Relaxed structures from a DFT study of gaseous GeH3(vinyl); name: vinylgermane

They can include metastable forms and fragments. An ion may have rearranged or come apart. Learned potentials proposed many of the starting structures.

The neutral form of GeH3(vinyl) (2 C, 1 Ge and 6 H atoms, singlet), relaxed in ωB97X-D3(BJ):
9
pbc="F F F"
Ge 0.9 0.215 -0.944
H 2.017 -0.383 -0.078
H 1.248 1.668 -1.301
H 0.78 -0.583 -2.251
C -0.823 -0.378 1.283
C -0.755 0.136 0.061
H -1.756 -0.42 1.84
H 0.053 -0.782 1.785
H -1.663 0.527 -0.394

The cation of GeH3(vinyl) (2 C, 1 Ge and 6 H atoms, charge +1, doublet), relaxed in ωB97X-D3(BJ):
9
pbc="F F F"
Ge 1.051 0.263 -0.931
H 2.072 -0.223 0.084
H 1.114 1.738 -1.285
H 0.803 -0.677 -2.109
C -0.868 -0.428 1.242
C -0.759 0.07 -0.01
H -1.553 0.027 1.963
H -0.248 -1.249 1.603
H -1.612 0.481 -0.557
